Relaxed structures: Sr on AlSb(110)

The contact is strained to fit the semiconductor's face, in one or more orientations, and the learned potential PET-MAD chose the terminations. DFT then relaxed each cell, with the semiconductor's middle held.

A periodic cell with two interfaces (Al38Sb45Sr21), relaxed in r2SCAN:
104
Lattice="4.3701 6.1803 0 -8.7402 6.1803 0 -1.2386 -0.2592 42.5357" pbc="T T T"
Sb -2.185 1.545 1.093
Al -8.74 6.18 1.093
Al -4.37 6.18 1.093
Al 0 6.18 1.093
Sb -6.555 7.725 1.093
Sb -2.185 7.725 1.093
Al -2.185 3.09 3.278
Sb -4.37 4.635 3.278
Sb 0 4.635 3.278
Al -6.555 9.27 3.278
Al -2.185 9.27 3.278
Sb -4.37 10.816 3.278
Sb -2.185 1.545 5.463
Al -8.74 6.18 5.463
Al -4.37 6.18 5.463
Al 0 6.18 5.463
Sb -6.555 7.725 5.463
Sb -2.185 7.725 5.463
Al -2.201 3.149 7.582
Sb 0.02 4.62 7.6
Sb -4.358 10.806 7.644
Sb -4.381 4.669 7.687
Al -6.524 9.228 7.694
Al -2.18 9.262 7.668
Sb -2.182 1.554 9.691
Al -0.054 6.268 9.677
Al -8.74 6.204 9.799
Sb -6.488 7.672 9.905
Sb -2.236 7.826 9.933
Al -4.298 6.093 9.983
Sb 0.109 4.736 11.8
Al -1.854 3.044 11.866
Al -6.556 9.313 12.031
Sb -4.502 11.097 12.139
Sb -4.216 4.589 12.242
Al -2.297 9.466 12.166
Sr 0.268 7.613 13.165
Al -0.864 1.129 13.734
Sb -2.608 7.945 14.332
Sb -7.15 8.147 14.39
Sr -0.814 4.485 14.967
Sr -4.918 5.773 15.366
Sr -4.741 10.208 15.397
Sb 1.969 6.713 15.994
Sr -1.159 8.095 17.145
Sr 0.508 1.605 17.443
Sb -2.32 5.093 17.742
Sb -7.094 4.752 18.047
Sr -5.865 10.913 19.211
Sr -4.662 6.558 19.438
Sr -2.741 2.492 19.529
Sr -0.919 5.513 21.044
Sr -2.376 9.687 21.186
Sr -7.932 7.773 21.708
Sr -3.174 2.18 23.458
Sr -4.237 6.257 23.688
Sr -5.776 10.926 23.735
Sb -0.429 5.541 24.354
Sr 0.136 2.639 25.895
Sb -5.033 8.586 25.992
Sb -3.977 3.412 26.358
Sr -2.618 6.424 27.041
Sr 1.299 6.604 27.257
Sr -6.848 4.244 27.543
Sb -8.761 6.583 28.278
Sb -0.574 4.401 28.757
Al -3.387 3.79 28.991
Sr -6.098 8.796 29.168
Al -4.823 5.688 30.147
Al -0.604 2.171 30.162
Sb -3.014 7.828 30.27
Sb -3.163 1.624 30.632
Al -0.956 6.182 30.669
Sr -7.849 5.895 31.31
Al 0.734 2.812 32.525
Sb -5.712 10.338 32.596
Sb -5.466 4.441 32.743
Al -3.351 8.963 32.708
Sb -1.191 4.628 32.828
Al -3.307 2.993 32.855
Al 3.118 5.764 34.792
Sb -7.872 7.438 34.792
Al -5.616 5.965 34.904
Sb -3.402 7.478 34.912
Sb 1.053 7.477 34.917
Al -1.178 6.043 35.022
Al -3.424 2.831 37.073
Al 0.946 2.831 37.073
Sb -5.609 4.376 37.073
Sb -1.239 4.376 37.073
Al -3.424 9.011 37.073
Sb -5.609 10.556 37.073
Al -5.609 5.921 39.258
Al -1.239 5.921 39.258
Al 3.132 5.921 39.258
Sb -7.794 7.466 39.258
Sb -3.424 7.466 39.258
Sb 0.947 7.466 39.258
Al -3.424 2.831 41.443
Al 0.946 2.831 41.443
Sb -5.609 4.376 41.443
Sb -1.239 4.376 41.443
Al -3.424 9.011 41.443
Sb -5.609 10.556 41.443

A periodic cell with two interfaces (Al23Sb28Sr15), relaxed in r2SCAN:
66
Lattice="4.3701 6.1803 0 -4.3701 6.1803 0 1.8148 -1.2229 39.9422" pbc="T T T"
Al 0 6.18 1.093
Al 4.37 6.18 1.093
Sb -2.185 7.725 1.093
Sb 2.185 7.725 1.093
Al 2.185 3.09 3.278
Sb 0 4.635 3.278
Al 2.185 9.27 3.278
Sb 0 10.816 3.278
Al 0 6.18 5.463
Al 4.37 6.18 5.463
Sb -2.185 7.725 5.463
Sb 2.185 7.725 5.463
Sb -0.004 10.761 7.577
Al 2.152 3.076 7.653
Sb -0.003 4.657 7.668
Al 2.21 9.256 7.656
Al 4.36 6.151 9.684
Sb -2.179 7.716 9.841
Al -0.004 6.121 9.921
Sb 2.164 7.723 9.851
Sb -0.015 10.874 11.932
Al 2.31 3.18 12.011
Al 2.046 9.379 12.022
Sb -0.022 4.726 12.167
Sr 0 1.447 12.646
Sb -1.919 8.188 14.46
Sb 1.949 8.218 14.456
Sr 2.037 5.11 14.927
Sr -2.287 5.12 15.064
Sr -0.009 2.172 16.723
Sr 0.049 8.144 17.122
Sb 4.075 5.264 17.541
Sr -2.172 5.038 19.534
Sr 1.736 4.556 19.602
Sr 3.848 7.535 20.597
Sr -0.032 8.101 21.249
Sb 2.274 7.955 23.659
Sr -0.429 4.915 23.76
Sr 3.802 4.91 23.814
Sr 1.297 1.768 24.033
Sb -2.548 5.611 26.145
Sb 2.011 3.837 26.37
Sr 0.958 8.499 26.619
Al 1.79 1.569 27.958
Sr -0.36 4.965 28.445
Sr 3.977 5.256 28.602
Al -0.627 8.007 29.943
Al -0.092 1.942 29.997
Sb 1.783 9.347 30.043
Sb 1.86 3.66 30.436
Al -2.566 4.844 32.203
Sb -0.46 6.52 32.242
Sb 4.087 6.549 32.242
Al 1.819 5.176 32.513
Al -0.37 1.867 34.48
Sb 1.815 3.412 34.48
Al -0.37 8.048 34.48
Sb 1.815 9.593 34.48
Al -2.555 4.957 36.665
Al 1.815 4.957 36.665
Sb -0.37 6.503 36.665
Sb 4 6.503 36.665
Al -0.37 1.867 38.85
Sb 1.815 3.412 38.85
Al -0.37 8.048 38.85
Sb 1.815 9.593 38.85
